Relaxed point defects in N10Hf2Sc3Ga4Na (R3m)

Each is one defect in a periodic cell, named by the atoms that it adds and removes. Nearby atoms may have rearranged, and its site needn't be the most stable one. Unless it was free, the lattice is the bulk crystal's, which may come from another functional.

One interstitial He atom (Ga28HeHf14N70Na7Sc21), relaxed in r2SCAN with the lattice free:
141
Lattice="-8.0114 -2.7752 0 6.4091 -5.5505 0 -19.2273 3.7003 26.5707" pbc="T T T"
Hf -4.795 -4.631 0.935
Hf -1.589 -4.632 0.926
Hf 1.614 -4.632 0.926
Hf 4.821 -4.632 0.925
Hf -6.397 -1.855 0.926
Hf -3.193 -1.854 0.925
Hf 0.011 -1.857 0.925
N -4.794 -6.481 2.397
N -1.588 -6.483 2.398
N -6.396 -3.706 2.397
N -3.193 -3.706 2.397
N 0.01 -3.707 2.398
N -4.794 -0.928 2.398
N -1.59 -0.931 2.396
Sc -6.398 -5.557 3.636
Sc -3.192 -5.557 3.636
Sc 0.012 -5.556 3.635
Sc -7.999 -2.781 3.635
Sc -4.794 -2.78 3.636
Sc -1.59 -2.781 3.635
Sc -3.192 -0.006 3.635
N -7.999 -4.632 4.977
N -4.795 -4.631 4.977
N -1.59 -4.631 4.978
N 1.615 -4.631 4.978
N -9.601 -1.856 4.977
N -6.396 -1.856 4.978
N -3.192 -1.856 4.977
Sc -4.795 -6.482 6.223
Sc -9.601 -3.706 6.223
Sc -6.397 -3.706 6.223
Sc -3.192 -3.706 6.223
Sc 0.012 -3.706 6.223
Sc -7.999 -0.931 6.223
Sc -4.795 -0.931 6.223
N -6.397 -5.556 7.571
N -3.192 -5.556 7.571
N -11.204 -2.781 7.571
N -7.999 -2.781 7.571
N -4.794 -2.781 7.571
N -1.59 -2.781 7.571
N -6.397 -0.006 7.571
Sc -7.999 -4.631 8.809
Sc -4.795 -4.631 8.809
Sc -1.59 -4.631 8.809
Sc -12.806 -1.856 8.809
Sc -9.601 -1.856 8.809
Sc -6.397 -1.856 8.809
Sc -3.192 -1.856 8.809
N -7.999 -6.481 10.158
N -9.601 -3.706 10.158
N -6.397 -3.706 10.158
N -3.192 -3.706 10.158
N -11.204 -0.931 10.158
N -7.999 -0.931 10.158
N -4.795 -0.931 10.158
Hf -9.601 -5.556 11.537
Hf -14.408 -2.781 11.537
Hf -11.204 -2.781 11.537
Hf -7.999 -2.781 11.537
Hf -4.795 -2.781 11.537
Hf -12.806 -0.006 11.537
Hf -9.601 -0.006 11.537
N -11.204 -4.631 12.528
N -7.999 -4.631 12.528
N -16.01 -1.856 12.528
N -12.806 -1.856 12.528
N -9.601 -1.856 12.528
N -6.397 -1.856 12.528
N -11.204 0.919 12.528
Ga -11.204 -4.631 14.502
Ga -7.999 -4.631 14.502
Ga -16.01 -1.856 14.502
Ga -12.806 -1.856 14.502
Ga -9.601 -1.856 14.502
Ga -6.397 -1.856 14.502
Ga -11.204 0.919 14.502
N -12.806 -5.556 15.082
N -14.408 -2.781 15.082
N -11.204 -2.781 15.082
N -7.999 -2.781 15.082
N -16.01 -0.006 15.082
N -12.806 -0.006 15.082
N -9.601 -0.006 15.082
Ga -17.613 -2.781 17.075
Ga -14.408 -2.781 17.075
Ga -11.204 -2.781 17.075
Ga -7.999 -2.781 17.075
Ga -19.215 -0.006 17.075
Ga -16.01 -0.006 17.075
Ga -12.806 -0.006 17.075
N -14.408 -4.631 17.662
N -11.204 -4.631 17.663
N -16.011 -1.856 17.662
N -12.806 -1.856 17.662
N -9.602 -1.856 17.663
N -14.408 0.919 17.663
N -11.204 0.919 17.661
Ga -14.408 -4.631 19.661
Ga -19.215 -1.856 19.66
Ga -16.01 -1.856 19.661
Ga -12.806 -1.856 19.661
Ga -9.602 -1.856 19.663
Ga -17.613 0.919 19.663
Ga -14.408 0.92 19.663
N -16.01 -3.706 20.237
N -12.806 -3.706 20.237
N -20.816 -0.93 20.238
N -17.613 -0.932 20.238
N -14.409 -0.931 20.237
N -11.205 -0.93 20.238
N -16.01 1.844 20.238
Ga -19.213 -3.704 22.23
Ga -16.013 -3.705 22.228
Ga -20.816 -0.934 22.23
Ga -17.616 -0.931 22.23
Ga -14.406 -0.929 22.228
Ga -19.214 1.841 22.228
Ga -16.01 1.844 22.23
N -17.613 -4.628 22.883
N -19.215 -1.856 22.892
N -16.01 -1.859 22.885
N -12.808 -1.855 22.885
N -20.815 0.921 22.885
N -17.615 0.917 22.883
N -14.405 0.918 22.883
Na -20.827 -2.76 24.616
Na -17.626 -2.8 24.616
Na -14.408 -2.781 24.613
Na -16.01 -0.127 24.606
Na -19.192 -0.008 24.616
Na -22.315 0.055 24.606
Na -17.718 2.83 24.606
He -24.022 -0.931 24.791
N -19.215 -1.856 26.541
N -16.01 -1.857 26.538
N -12.807 -1.856 26.538
N -20.817 0.92 26.538
N -22.412 -1.86 26.559
N -24.022 0.927 26.559
N -17.62 0.915 26.559
